Relaxed structures from a DFT study of interstitial H in amorphous In-Ga-Zn oxide (In:Ga:Zn = 4:2:3)

They can include metastable forms and reference structures, such as a clean host or a free molecule. Learned potentials proposed many of the starting structures, and made any amorphous part.

A periodic cell (Ga16HIn32O96Zn24, charge +1), relaxed in r2SCAN:
169
Lattice="12.9333 0 0 0 12.9333 0 0 0 12.9333" pbc="T T T"
In 5.136 7.75 0.028
O 10.528 9.815 0.041
Zn 3.501 1.935 0.228
Zn 2.859 4.792 0.265
O 5.258 0.97 0.476
Zn 9.922 1.211 0.547
Ga 11.313 8.19 0.461
O 1.943 0.736 0.606
O 1.304 5.801 0.711
O 0.169 8.644 0.658
Zn 8.787 10.553 0.702
Ga 6.968 1.596 0.783
In 11.623 11.483 1.021
O 7 3.359 1.088
O 9.644 12.317 1.222
O 8.831 5.637 1.341
Zn 1.789 7.567 1.379
O 6.544 8.302 1.404
In 3.408 10.269 1.448
O 3.681 3.477 1.539
Zn 5.424 4.411 1.455
O 0.129 2.59 1.576
O 3.642 8.16 1.621
O 11.671 4.952 1.859
O 9.774 2.53 2.049
O 10.56 7.741 2.08
Zn 7.494 6.861 2.243
Zn 5.311 12.883 2.232
Zn 1.002 0.914 2.296
Ga 11.502 3.144 2.273
O 5.203 10.932 2.309
O 7.205 0.645 2.362
O 12.48 12.687 2.448
Zn 0.535 5.356 2.46
Ga 10.31 5.995 2.45
O 8.188 10.483 2.51
In 8.155 3.902 2.736
Ga 6.575 9.547 2.744
Zn 0.139 9.093 2.839
O 11.313 10.253 2.783
O 6.522 5.325 2.861
O 1.887 10.183 2.86
Ga 8.421 12.322 2.921
O 0.892 7.221 3.144
In 3.142 3.368 3.55
Zn 4.076 7.984 3.662
O 7.94 8.085 3.695
In 9.796 9.032 3.653
O 1.927 1.67 3.806
O 3.804 6.015 3.938
O 1.344 4.406 3.962
O 9.6 5.192 3.963
O 9.83 12.797 4.03
O 4.786 0.298 4.12
O 11.621 2.736 4.059
O 5.103 3.243 4.092
In 11.972 11.767 4.244
O 5.6 9.216 4.338
O 7.95 2.741 4.542
Zn 6.153 1.671 4.601
In 9.87 1.866 4.559
Zn 0.452 2.739 4.709
In 5.515 5.128 4.706
O 7.401 12.03 4.657
O 12.786 9.721 4.776
In 1.922 6.352 4.87
O 10.852 7.524 4.902
In 1.876 10.189 4.998
In 5.488 11.333 5.001
O 2.932 8.319 5.241
O 0.965 12.222 5.183
In 2.837 0.417 5.258
Zn 6.964 8.065 5.388
Ga 10.353 5.863 5.541
O 9.429 9.836 5.573
O 3.506 11.34 5.64
O 6.643 6.234 5.917
Ga 12.162 8.418 5.866
In 9.127 11.835 5.914
O 3.376 2.22 6.141
O 11.221 12.333 6.149
O 0.562 7.231 6.205
O 11.661 4.834 6.315
O 0.193 1.928 6.514
O 6.313 1.862 6.631
O 2.144 4.93 6.644
O 9.759 2.186 6.672
Zn 7.938 2.897 6.691
Zn 1.777 2.968 7.132
O 9.427 6.491 7.101
In 0.106 12.697 7.11
Zn 2.805 8.343 7.199
O 7.232 8.764 7.202
In 9.403 8.689 7.329
O 1.568 9.928 7.298
O 5.611 11.421 7.251
Ga 4.672 2.497 7.448
O 4.909 4.385 7.357
In 11.598 3.018 7.498
O 11.486 9.005 7.457
O 2.204 0.089 7.569
In 0.248 5.741 7.566
Zn 6.47 5.579 7.667
O 8.37 12.506 7.69
Zn 6.524 0.174 7.781
In 3.251 11.204 7.814
Ga 5.963 9.775 8.049
Ga 3.383 5.172 8.063
Zn 9.612 0.864 8.278
O 7.886 4.181 8.317
O 4.16 9.354 8.346
O 2.543 6.866 8.352
O 0.424 3.897 8.534
Ga 9.37 5.373 8.56
O 4.991 1.113 8.767
O 2.927 2.921 8.761
In 0.085 9.56 8.822
O 12.641 11.672 8.903
O 10.645 4.188 8.953
O 11.24 1.494 9.119
O 12.408 6.961 9.1
O 6.186 6.416 9.305
In 2.744 0.927 9.409
O 9.236 8.896 9.428
O 8.22 1.57 9.628
H 0.081 6.616 9.84
O 6.401 9.629 9.833
O 3.021 11.615 9.931
Ga 7.791 3.304 10.038
O 3.482 5.205 9.969
O 9.203 6.401 10.098
In 7.493 7.827 10.07
Ga 2.486 7.069 10.227
Zn 10.898 7.488 10.204
In 1.608 4.026 10.269
O 1.633 8.885 10.275
In 11.983 12.878 10.492
O 11.83 9.242 10.603
O 9.905 12.226 10.579
O 0.942 0.95 10.709
In 10.883 3.024 10.676
In 3.59 9.742 10.712
O 6.097 3.331 10.752
O 1.08 6.058 10.821
O 6.66 12.445 10.812
Ga 8.382 0.229 10.922
In 5.498 1.276 10.854
In 5.35 5.385 10.92
In 9.987 10.197 10.883
O 3.96 7.694 11.181
O 3.577 0.922 11.342
O 9.029 3.86 11.306
Ga 6.47 10.679 11.36
O 12.57 3.876 11.515
O 7.028 6.772 11.885
Zn 0.535 9.622 11.875
O 8.117 10.189 11.926
In 1.991 12.365 11.897
O 11.332 1.429 12.096
O 2.298 3.291 12.084
O 12.779 11.605 12.142
In 8.925 5.757 12.185
O 11.002 6.752 12.223
Zn 12.771 5.665 12.325
O 5.072 9.973 12.288
O 8.233 1.203 12.453
In 0.485 2.181 12.53
O 2.41 10.439 12.556
O 4.682 5.588 12.925

A periodic cell (Ga16HIn32O96Zn24, charge +1), relaxed in HSE06:
169
Lattice="12.9333 0 0 0 12.9333 0 0 0 12.9333" pbc="T T T"
In 5.125 7.763 0.007
O 10.531 9.814 0.034
Zn 3.498 1.933 0.22
Zn 2.864 4.793 0.244
O 5.255 0.98 0.482
Zn 9.924 1.21 0.542
Ga 11.305 8.192 0.469
O 1.941 0.743 0.604
O 1.306 5.793 0.712
O 0.16 8.648 0.658
Zn 8.805 10.588 0.695
Ga 6.969 1.576 0.782
In 11.63 11.463 1.039
O 7.006 3.333 1.106
O 9.682 12.32 1.241
O 8.835 5.638 1.325
Zn 5.443 4.413 1.411
Zn 1.778 7.562 1.369
O 6.503 8.287 1.414
O 3.692 3.492 1.529
In 3.372 10.268 1.462
O 0.094 2.55 1.564
O 3.625 8.175 1.594
O 11.676 4.947 1.888
O 9.774 2.542 2.042
O 10.557 7.734 2.083
Zn 7.497 6.87 2.239
O 5.176 10.931 2.243
Zn 5.318 12.873 2.236
O 7.211 0.613 2.348
Zn 0.998 0.905 2.296
Ga 11.497 3.145 2.281
Ga 10.305 5.989 2.44
Zn 0.536 5.374 2.469
O 8.165 10.485 2.487
O 12.53 12.614 2.467
In 8.164 3.9 2.727
Ga 6.544 9.577 2.706
O 6.533 5.314 2.84
O 11.307 10.234 2.807
Zn 0.147 9.087 2.866
O 1.899 10.17 2.895
Ga 8.418 12.306 2.939
O 0.908 7.222 3.15
In 3.125 3.366 3.513
Zn 4.053 8.021 3.657
O 7.95 8.083 3.695
In 9.795 9.016 3.666
O 1.939 1.668 3.809
O 3.794 6.058 3.926
O 1.359 4.407 3.962
O 9.596 5.202 3.957
O 9.82 12.804 4.043
O 4.8 0.29 4.135
O 11.616 2.711 4.056
O 5.049 3.273 4.141
O 5.596 9.252 4.31
In 11.989 11.744 4.258
O 7.954 2.745 4.526
Zn 6.123 1.708 4.617
In 9.862 1.864 4.559
Zn 0.45 2.734 4.708
In 5.501 5.167 4.651
O 7.414 11.98 4.66
O 12.805 9.721 4.8
In 1.932 6.358 4.877
O 10.863 7.524 4.909
In 1.886 10.197 5.026
In 5.5 11.342 5.035
O 0.981 12.223 5.202
In 2.843 0.416 5.265
O 2.928 8.331 5.258
Zn 6.953 8.076 5.372
Ga 10.351 5.868 5.536
O 9.471 9.832 5.586
O 3.515 11.351 5.662
O 6.554 6.26 5.919
Ga 12.171 8.414 5.876
In 9.144 11.821 5.91
O 11.241 12.317 6.136
O 3.372 2.18 6.192
O 0.555 7.207 6.195
O 11.641 4.831 6.321
O 0.194 1.938 6.521
O 6.322 1.864 6.636
O 9.771 2.185 6.66
Zn 7.951 2.892 6.691
O 2.144 4.933 6.66
O 9.418 6.49 7.093
In 0.108 12.713 7.107
Zn 1.781 2.965 7.161
Zn 2.832 8.357 7.218
O 7.249 8.792 7.171
In 9.412 8.684 7.333
O 1.578 9.928 7.319
O 5.629 11.426 7.251
O 4.895 4.358 7.423
Ga 4.685 2.485 7.456
In 11.599 3.018 7.5
O 11.498 8.982 7.472
O 2.191 0.076 7.6
In 0.234 5.731 7.553
Zn 6.449 5.561 7.662
O 8.391 12.516 7.665
Zn 6.539 0.173 7.779
In 3.245 11.208 7.832
Ga 5.982 9.781 8.043
Ga 3.373 5.173 8.079
Zn 9.624 0.869 8.279
O 7.885 4.184 8.312
O 2.571 6.875 8.36
O 4.181 9.384 8.354
O 0.406 3.912 8.537
Ga 9.373 5.371 8.553
O 4.99 1.12 8.769
O 2.877 2.906 8.814
In 0.08 9.6 8.821
O 10.615 4.156 8.942
O 12.629 11.694 8.894
O 11.254 1.496 9.122
O 12.391 6.909 9.101
O 6.199 6.409 9.31
In 2.728 0.92 9.424
O 9.25 8.88 9.43
O 8.235 1.573 9.631
H 0.067 6.578 9.832
O 6.475 9.628 9.803
O 3.01 11.611 9.942
Ga 7.803 3.305 10.033
O 3.479 5.204 9.979
O 9.21 6.394 10.089
In 7.505 7.811 10.065
Ga 2.473 7.077 10.224
Zn 10.903 7.498 10.192
In 1.599 4.027 10.269
O 1.614 8.895 10.277
In 11.981 12.881 10.498
O 11.821 9.26 10.585
O 9.908 12.224 10.567
O 0.937 0.932 10.731
In 10.887 3.023 10.669
In 3.558 9.752 10.731
In 5.49 1.281 10.837
O 6.111 3.325 10.752
O 1.083 6.051 10.816
O 6.656 12.461 10.795
Ga 8.383 0.225 10.917
In 5.351 5.375 10.899
In 9.981 10.201 10.875
O 3.927 7.71 11.189
O 3.584 0.915 11.337
O 9.039 3.868 11.297
Ga 6.481 10.684 11.319
O 12.566 3.869 11.511
O 7.051 6.781 11.876
Zn 0.512 9.633 11.875
O 8.129 10.257 11.917
In 1.985 12.374 11.91
O 11.329 1.436 12.08
O 2.279 3.289 12.082
In 8.932 5.759 12.172
O 10.999 6.758 12.228
O 5.089 9.956 12.225
O 12.771 11.608 12.156
Zn 12.775 5.661 12.317
O 8.233 1.179 12.457
In 0.478 2.182 12.526
O 2.417 10.466 12.569
O 4.695 5.595 12.893

A periodic cell (Ga16In32O96Zn24), relaxed in r2SCAN:
168
Lattice="12.9333 0 0 0 12.9333 0 0 0 12.9333" pbc="T T T"
In 5.158 7.752 0.013
O 10.54 9.8 0.044
Zn 3.543 1.935 0.222
Zn 2.912 4.787 0.254
O 5.288 0.973 0.484
Zn 9.951 1.22 0.536
Ga 11.367 8.201 0.474
O 1.989 0.73 0.599
O 0.218 8.665 0.67
Zn 8.805 10.549 0.682
Ga 6.998 1.605 0.771
O 1.37 5.785 0.751
In 11.634 11.489 1.004
O 7.043 3.366 1.087
O 9.656 12.321 1.196
O 8.88 5.652 1.327
Zn 1.832 7.564 1.389
O 6.565 8.299 1.393
In 3.463 10.275 1.422
O 3.723 3.476 1.546
Zn 5.464 4.409 1.456
O 0.165 2.578 1.562
O 3.68 8.162 1.618
O 11.719 4.944 1.884
O 9.815 2.542 2.026
O 10.619 7.739 2.09
Zn 7.524 6.855 2.221
Zn 5.34 12.898 2.244
Zn 1.041 0.908 2.287
Ga 11.544 3.133 2.271
O 5.239 10.944 2.318
O 7.235 0.66 2.351
O 12.513 12.685 2.429
Zn 0.578 5.351 2.484
Ga 10.354 5.993 2.454
O 8.203 10.498 2.494
In 8.204 3.899 2.739
Ga 6.607 9.541 2.737
Zn 0.182 9.106 2.814
O 1.939 10.197 2.839
O 11.315 10.273 2.77
O 6.566 5.32 2.858
Ga 8.442 12.333 2.907
O 0.93 7.221 3.146
In 3.187 3.353 3.562
In 9.819 9.037 3.642
Zn 4.106 7.985 3.658
O 7.962 8.086 3.662
O 1.958 1.661 3.803
O 3.84 6.018 3.95
O 1.39 4.392 3.978
O 9.649 5.202 3.974
O 9.856 12.804 4.006
O 4.811 0.311 4.128
O 11.665 2.711 4.054
O 5.156 3.241 4.082
In 11.998 11.778 4.229
O 5.634 9.22 4.332
O 8.005 2.737 4.543
Zn 6.201 1.667 4.613
In 9.922 1.854 4.602
O 7.413 12.088 4.647
Zn 0.489 2.734 4.727
In 5.552 5.127 4.707
O 12.821 9.728 4.721
In 1.945 6.351 4.883
O 10.87 7.553 4.913
In 1.904 10.197 4.977
In 5.516 11.335 4.994
O 2.96 8.33 5.222
O 0.979 12.228 5.187
In 2.857 0.426 5.276
Zn 7.012 8.075 5.377
O 9.297 9.832 5.524
Ga 10.408 5.882 5.561
O 3.529 11.348 5.636
O 6.722 6.222 5.886
Ga 12.194 8.453 5.862
In 9.145 11.834 5.899
O 3.407 2.247 6.124
O 11.229 12.4 6.117
O 0.592 7.262 6.189
O 11.733 4.883 6.339
O 0.23 1.944 6.534
O 6.35 1.913 6.637
O 9.81 2.258 6.692
Zn 7.979 2.944 6.698
O 2.195 4.974 6.655
Zn 1.813 3.018 7.131
O 9.456 6.517 7.107
In 0.115 12.676 7.121
Zn 2.783 8.347 7.174
O 7.21 8.732 7.204
O 5.66 11.425 7.23
O 4.962 4.42 7.337
In 9.423 8.714 7.316
O 11.435 9.3 7.289
O 1.553 9.929 7.273
Ga 4.69 2.528 7.455
In 11.662 3.084 7.516
O 2.224 0.089 7.558
Zn 6.548 5.608 7.649
Zn 6.55 0.188 7.748
In 0.306 5.847 7.683
O 8.407 12.57 7.655
In 3.228 11.186 7.804
Ga 3.445 5.235 8.047
Ga 5.966 9.773 8.037
Zn 9.655 0.91 8.258
O 7.975 4.229 8.339
O 4.157 9.352 8.288
O 2.564 6.895 8.369
O 0.497 3.936 8.534
Ga 9.453 5.457 8.612
O 2.986 2.89 8.742
O 5.04 1.115 8.751
O 12.402 7.284 8.837
In 0.033 9.446 8.782
O 12.667 11.638 8.907
O 10.742 4.272 8.995
O 11.28 1.519 9.12
O 6.27 6.429 9.297
O 9.064 9.116 9.325
In 2.785 0.914 9.398
O 8.283 1.591 9.64
O 3.547 5.184 9.929
O 6.262 9.625 9.865
O 3.087 11.618 9.919
Ga 7.836 3.329 10.036
O 9.347 6.544 10.127
In 7.531 7.886 10.06
Ga 2.417 7.123 10.239
In 1.683 4.042 10.267
Zn 11.313 7.276 10.337
O 1.671 8.925 10.282
In 12.009 12.858 10.482
O 9.94 12.194 10.614
O 0.981 0.929 10.7
In 10.92 3.033 10.682
O 6.139 3.343 10.739
O 11.855 9.223 10.653
In 3.662 9.732 10.68
In 5.545 1.287 10.828
O 6.709 12.45 10.827
Ga 8.435 0.23 10.919
In 5.382 5.416 10.895
O 1.144 6.015 10.867
In 10.005 10.135 10.853
O 3.971 7.678 11.169
O 3.629 0.92 11.331
O 9.075 3.915 11.287
Ga 6.487 10.685 11.371
O 12.616 3.853 11.526
O 7.067 6.8 11.866
Zn 0.574 9.649 11.864
O 8.124 10.134 11.915
In 2.038 12.36 11.886
O 11.361 1.421 12.086
O 2.349 3.278 12.082
O 12.813 11.616 12.15
In 8.972 5.811 12.166
Zn 12.868 5.623 12.348
O 11.105 6.715 12.277
O 5.09 9.987 12.324
O 8.264 1.23 12.438
In 0.528 2.163 12.516
O 2.449 10.443 12.543
O 4.733 5.584 12.915

A periodic cell (Ga16HIn32O96Zn24, charge -1), relaxed in r2SCAN:
169
Lattice="12.9333 0 0 0 12.9333 0 0 0 12.9333" pbc="T T T"
O 4.706 5.567 0.047
O 10.587 9.755 0.018
In 5.198 7.751 0.097
Zn 3.585 1.917 0.211
Zn 2.927 4.76 0.294
Zn 9.897 1.409 0.379
O 1.983 0.752 0.539
Ga 11.38 8.166 0.486
Zn 8.424 9.248 0.567
O 5.159 0.845 0.726
O 0.251 8.655 0.663
Ga 6.895 1.449 0.827
O 1.395 5.766 0.824
In 11.645 11.435 0.922
O 9.889 12.505 0.958
O 6.922 3.188 1.267
O 8.809 5.607 1.387
Zn 1.837 7.574 1.399
Zn 5.449 4.387 1.487
O 6.683 8.412 1.471
In 3.508 10.253 1.454
O 0.131 2.546 1.557
O 3.693 3.442 1.577
O 3.694 8.132 1.645
O 9.791 2.639 1.873
O 11.717 4.925 1.92
O 10.665 7.691 2.116
O 8.432 10.307 2.239
O 7.305 0.364 2.29
Zn 1.05 0.891 2.26
Ga 11.505 3.095 2.265
Ga 8.725 12.147 2.318
Zn 7.507 6.87 2.356
O 12.594 12.584 2.382
Zn 5.352 12.782 2.377
Ga 10.309 5.953 2.456
O 5.189 10.863 2.542
Zn 0.538 5.402 2.558
O 11.387 10.232 2.734
In 8.21 3.855 2.754
Zn 0.193 9.116 2.837
O 6.532 5.32 2.903
O 1.968 10.143 2.893
Ga 6.791 9.643 3.036
O 0.933 7.248 3.188
In 3.136 3.419 3.582
In 9.891 9.017 3.64
Zn 4.041 7.926 3.682
O 1.945 1.671 3.787
O 7.995 8.137 3.795
O 9.651 12.577 3.876
O 11.588 2.562 4.017
O 1.302 4.393 4.03
O 9.582 5.218 3.996
O 3.73 5.941 3.982
O 5.09 3.277 4.179
In 11.982 11.761 4.184
O 4.882 0.282 4.263
O 5.525 8.994 4.376
Zn 6.209 1.724 4.512
O 8.06 2.579 4.483
O 7.274 11.085 4.488
In 9.973 1.544 4.716
Zn 0.417 2.72 4.682
In 5.503 5.181 4.752
O 12.768 9.756 4.802
O 10.924 7.508 4.885
In 1.876 6.357 4.964
In 1.853 10.174 5.028
In 5.332 11.178 5.003
O 0.939 12.266 5.199
In 2.835 0.459 5.283
O 2.896 8.296 5.297
Zn 6.929 8.058 5.481
Ga 10.29 5.92 5.585
O 9.712 9.817 5.612
O 3.421 11.372 5.671
In 8.916 11.678 5.697
Ga 12.119 8.47 5.917
O 11.13 12.677 5.915
O 6.688 6.224 5.951
O 3.296 2.303 6.132
O 0.532 7.297 6.288
O 11.592 4.886 6.371
O 6.324 1.88 6.505
O 0.142 2.042 6.525
Zn 7.964 2.975 6.619
O 9.746 2.198 6.687
O 2.041 4.967 6.717
In 0.031 12.864 7.036
O 9.383 6.615 7.114
Ga 4.748 2.608 7.236
Zn 1.699 3.036 7.155
O 7.222 8.919 7.209
O 4.818 4.476 7.315
Zn 2.753 8.342 7.259
O 1.569 9.988 7.306
O 5.511 11.476 7.296
In 9.428 8.768 7.428
O 8.308 12.598 7.415
In 11.487 3.101 7.534
O 11.533 9.096 7.528
O 2.185 0.179 7.61
Zn 6.457 0.223 7.637
Zn 6.531 5.571 7.735
In 0.197 5.824 7.669
In 3.21 11.276 7.863
Ga 5.907 9.83 8.092
Zn 9.523 0.89 8.246
O 7.655 4.076 8.157
Ga 3.306 5.143 8.163
O 4.101 9.382 8.315
O 2.39 6.865 8.417
O 4.936 1.28 8.613
O 0.218 3.967 8.649
Ga 9.969 5.852 8.727
O 2.766 3.132 8.808
In 0.108 9.775 8.82
O 12.587 11.818 8.795
O 10.186 4.042 8.944
O 11.643 6.589 8.908
O 11.192 1.517 9.093
O 5.937 6.572 9.216
In 2.808 1.106 9.408
O 8.979 9.122 9.414
O 8.179 1.603 9.66
Ga 8.011 3.508 9.885
O 6.146 9.675 9.931
In 7.369 7.861 10.005
O 3.088 11.666 9.987
O 3.39 5.309 10.087
O 8.9 6.4 10.103
O 1.658 8.988 10.248
In 1.492 4.152 10.329
Ga 2.425 7.137 10.292
In 11.967 0.001 10.46
O 9.915 12.177 10.514
In 5.712 1.488 10.584
Zn 12.104 7.285 10.581
O 11.941 9.251 10.583
O 1.008 0.971 10.678
In 10.887 3.108 10.676
O 6.257 3.512 10.67
In 3.69 9.764 10.733
O 6.647 12.495 10.72
Ga 8.405 0.191 10.928
In 5.347 5.448 10.914
O 0.904 6.249 10.871
In 9.982 10.103 10.927
O 3.813 1.097 11.271
O 3.854 7.753 11.323
O 9.072 3.949 11.407
Ga 6.458 10.776 11.417
O 12.582 3.895 11.565
O 6.813 6.847 11.84
In 2.077 12.395 11.838
Zn 0.624 9.695 11.905
O 11.369 1.48 11.998
O 8.113 10.36 11.97
O 2.278 3.33 12.081
O 12.839 11.646 12.059
In 8.928 5.956 12.185
O 11.235 6.677 12.303
O 8.133 1.206 12.425
O 5.102 10.029 12.419
In 0.524 2.156 12.511
Zn 12.819 5.524 12.594
O 2.46 10.488 12.589
H 8.965 7.816 12.784

A periodic cell (Ga16HIn32O96Zn24, charge -1), relaxed in HSE06:
169
Lattice="12.9333 0 0 0 12.9333 0 0 0 12.9333" pbc="T T T"
O 4.714 5.572 0.022
O 10.595 9.761 0.013
In 5.199 7.763 0.07
Zn 3.576 1.908 0.209
Zn 2.931 4.761 0.278
Zn 9.907 1.405 0.383
O 1.971 0.76 0.528
Ga 11.37 8.171 0.495
Zn 8.407 9.267 0.562
O 5.167 0.861 0.718
O 0.241 8.665 0.678
Ga 6.903 1.446 0.821
O 1.396 5.761 0.823
In 11.642 11.42 0.942
O 9.919 12.518 1.009
O 6.93 3.178 1.282
O 8.815 5.608 1.375
Zn 1.832 7.568 1.395
O 0.093 2.512 1.536
Zn 5.464 4.388 1.454
O 6.673 8.411 1.459
In 3.486 10.246 1.471
O 3.701 3.451 1.567
O 3.691 8.141 1.616
O 9.792 2.665 1.858
O 11.722 4.925 1.96
O 10.651 7.691 2.12
Zn 1.034 0.885 2.249
O 8.421 10.313 2.242
O 7.306 0.355 2.272
Ga 11.498 3.099 2.273
Zn 7.51 6.873 2.342
Ga 8.725 12.148 2.334
O 12.638 12.515 2.398
Zn 5.365 12.777 2.367
Ga 10.306 5.952 2.451
O 5.173 10.862 2.513
Zn 0.548 5.411 2.565
In 8.218 3.849 2.753
O 11.373 10.224 2.765
O 6.542 5.311 2.887
Zn 0.201 9.116 2.854
O 1.989 10.121 2.927
Ga 6.78 9.645 3.026
O 0.952 7.245 3.196
In 3.126 3.4 3.551
Zn 4.018 7.954 3.678
In 9.881 9.01 3.651
O 1.948 1.663 3.783
O 7.985 8.144 3.785
O 9.615 12.59 3.907
O 11.586 2.534 4.01
O 1.327 4.387 4.028
O 9.575 5.234 3.995
O 3.731 5.979 3.976
O 5.05 3.293 4.207
In 12.002 11.746 4.2
O 4.877 0.281 4.256
O 5.514 9.012 4.362
Zn 6.191 1.746 4.526
O 8.068 2.581 4.479
O 7.25 11.085 4.479
In 9.979 1.536 4.735
Zn 0.414 2.716 4.681
In 5.494 5.201 4.703
O 12.788 9.756 4.816
O 10.921 7.519 4.894
In 1.893 6.359 4.971
In 5.321 11.183 4.999
In 1.862 10.174 5.054
O 0.957 12.263 5.217
In 2.836 0.453 5.279
O 2.891 8.302 5.32
Zn 6.914 8.062 5.475
Ga 10.294 5.925 5.583
O 9.698 9.819 5.617
O 3.425 11.379 5.685
In 8.883 11.66 5.684
O 6.627 6.23 5.946
Ga 12.13 8.466 5.918
O 11.163 12.682 5.894
O 3.291 2.262 6.165
O 0.525 7.272 6.272
O 11.585 4.88 6.366
O 6.321 1.883 6.514
O 0.146 2.049 6.533
Zn 7.971 2.964 6.627
O 9.762 2.202 6.688
O 2.05 4.974 6.723
In 0.039 12.873 7.035
O 9.395 6.62 7.117
Zn 1.708 3.041 7.168
O 7.232 8.93 7.191
Ga 4.743 2.593 7.25
Zn 2.774 8.355 7.282
O 1.576 9.99 7.33
O 5.519 11.47 7.283
O 4.809 4.447 7.365
In 9.438 8.767 7.427
O 8.317 12.608 7.385
In 11.496 3.104 7.54
O 11.541 9.098 7.52
O 2.176 0.163 7.642
Zn 6.459 0.216 7.63
Zn 6.518 5.543 7.724
In 0.187 5.816 7.652
In 3.21 11.279 7.879
Ga 5.921 9.833 8.083
Zn 9.532 0.891 8.241
O 7.674 4.073 8.168
Ga 3.301 5.143 8.174
O 4.114 9.408 8.334
O 2.408 6.868 8.422
O 4.931 1.268 8.621
O 0.229 3.982 8.638
Ga 9.983 5.856 8.729
O 2.744 3.119 8.837
In 0.095 9.796 8.819
O 12.574 11.832 8.788
O 10.222 4.054 8.942
O 11.658 6.593 8.895
O 11.199 1.524 9.097
O 5.975 6.548 9.226
In 2.787 1.105 9.418
O 9.001 9.111 9.407
O 8.197 1.598 9.66
Ga 7.989 3.489 9.893
O 6.215 9.666 9.898
In 7.39 7.85 10
O 3.07 11.657 10.004
O 3.393 5.309 10.091
O 8.938 6.421 10.114
In 1.484 4.16 10.324
Ga 2.422 7.14 10.288
O 1.64 8.992 10.259
In 11.959 0.004 10.46
O 9.915 12.174 10.521
In 5.683 1.471 10.582
Zn 12.097 7.294 10.572
O 11.931 9.264 10.57
O 0.996 0.958 10.689
In 10.877 3.109 10.671
O 6.244 3.485 10.678
O 6.647 12.505 10.724
In 3.652 9.773 10.759
Ga 8.406 0.195 10.928
In 5.354 5.439 10.902
O 0.908 6.247 10.864
In 9.978 10.103 10.924
O 3.796 1.092 11.263
O 3.839 7.767 11.317
O 9.066 3.961 11.383
Ga 6.469 10.767 11.38
O 12.573 3.892 11.549
O 6.817 6.848 11.83
In 2.054 12.396 11.844
Zn 0.602 9.704 11.912
O 11.363 1.489 11.982
O 8.119 10.373 11.961
O 2.256 3.336 12.074
O 12.827 11.649 12.071
In 8.926 5.961 12.179
O 11.252 6.687 12.308
O 8.147 1.193 12.431
O 5.11 10.018 12.366
In 0.515 2.162 12.498
Zn 12.832 5.527 12.572
O 2.463 10.51 12.611
H 8.986 7.815 12.779
